Relaxed structures: Mg5STe4

In Mg5STe4, every S atom was replaced by O or Se. Each began in the structure of Mg5STe4, and the atoms and the lattice relaxed within its symmetry.

Mg5STe4 (I-4m2), relaxed in r2SCAN+D3(BJ) (our DFT code):
{"group": "I-4m2", "cell": {"a": 4.462, "c": 30.784}, "sites": [["Mg", "2a", 0, 0, 0], ["Mg", "4e", 0, 0, 0.2128], ["Mg", "4e", 0, 0, 0.3931], ["S", "2c", 0, 0.5, 0.25], ["Te", "4f", 0, 0.5, 0.0534], ["Te", "4f", 0, 0.5, 0.66]]}

Mg5STe4 (I-4m2), relaxed in PBEsol+D3(BJ) (SIESTA):
{"group": "I-4m2", "cell": {"a": 4.482, "c": 30.119}, "sites": [["Mg", "2a", 0, 0, 0], ["Mg", "4e", 0, 0, 0.2138], ["Mg", "4e", 0, 0, 0.3924], ["S", "2c", 0, 0.5, 0.25], ["Te", "4f", 0, 0.5, 0.0538], ["Te", "4f", 0, 0.5, 0.661]]}

Mg5OTe4 (I-4m2), relaxed in PBEsol (our DFT code):
{"group": "I-4m2", "cell": {"a": 4.3, "c": 28.987}, "sites": [["Mg", "2a", 0, 0, 0], ["Mg", "4e", 0, 0, 0.2433], ["Mg", "4e", 0, 0, 0.3812], ["O", "2c", 0, 0.5, 0.25], ["Te", "4f", 0, 0.5, 0.0594], ["Te", "4f", 0, 0.5, 0.6782]]}

Mg5OTe4 (I-4m2), relaxed in r2SCAN+D3(BJ) (our DFT code):
{"group": "I-4m2", "cell": {"a": 4.29, "c": 28.913}, "sites": [["Mg", "2a", 0, 0, 0], ["Mg", "4e", 0, 0, 0.2432], ["Mg", "4e", 0, 0, 0.3813], ["O", "2c", 0, 0.5, 0.25], ["Te", "4f", 0, 0.5, 0.0594], ["Te", "4f", 0, 0.5, 0.6779]]}

Mg5SeTe4 (I-4m2), relaxed in r2SCAN+D3(BJ) (our DFT code):
{"group": "I-4m2", "cell": {"a": 4.485, "c": 31.4}, "sites": [["Mg", "2a", 0, 0, 0], ["Mg", "4e", 0, 0, 0.2076], ["Mg", "4e", 0, 0, 0.3959], ["Se", "2c", 0, 0.5, 0.25], ["Te", "4f", 0, 0.5, 0.052], ["Te", "4f", 0, 0.5, 0.6559]]}

Mg5SeTe4 (I-4m2), relaxed in PBEsol+D3(BJ) (SIESTA):
{"group": "I-4m2", "cell": {"a": 4.478, "c": 31.191}, "sites": [["Mg", "2a", 0, 0, 0], ["Mg", "4e", 0, 0, 0.2074], ["Mg", "4e", 0, 0, 0.396], ["Se", "2c", 0, 0.5, 0.25], ["Te", "4f", 0, 0.5, 0.052], ["Te", "4f", 0, 0.5, 0.6559]]}

Mg5SeTe4 (I-4m2), held on the lattice of Mg5STe4, relaxed in r2SCAN (our DFT code):
{"group": "I-4m2", "cell": {"a": 4.483, "c": 31.046}, "sites": [["Mg", "2a", 0, 0, 0], ["Mg", "4e", 0, 0, 0.2078], ["Mg", "4e", 0, 0, 0.3958], ["Se", "2c", 0, 0.5, 0.25], ["Te", "4f", 0, 0.5, 0.0521], ["Te", "4f", 0, 0.5, 0.6561]]}

Mg5SeTe4 (I-4m2), held on the lattice of Mg5STe4, relaxed in PBEsol (our DFT code):
{"group": "I-4m2", "cell": {"a": 4.478, "c": 30.743}, "sites": [["Mg", "2a", 0, 0, 0], ["Mg", "4e", 0, 0, 0.208], ["Mg", "4e", 0, 0, 0.3957], ["Se", "2c", 0, 0.5, 0.25], ["Te", "4f", 0, 0.5, 0.0521], ["Te", "4f", 0, 0.5, 0.6562]]}

Mg5SeTe4 (I-4m2), held on the lattice of Mg5STe4, relaxed in r2SCAN+D3(BJ) (our DFT code):
{"group": "I-4m2", "cell": {"a": 4.462, "c": 30.786}, "sites": [["Mg", "2a", 0, 0, 0], ["Mg", "4e", 0, 0, 0.2079], ["Mg", "4e", 0, 0, 0.3958], ["Se", "2c", 0, 0.5, 0.25], ["Te", "4f", 0, 0.5, 0.0521], ["Te", "4f", 0, 0.5, 0.6562]]}
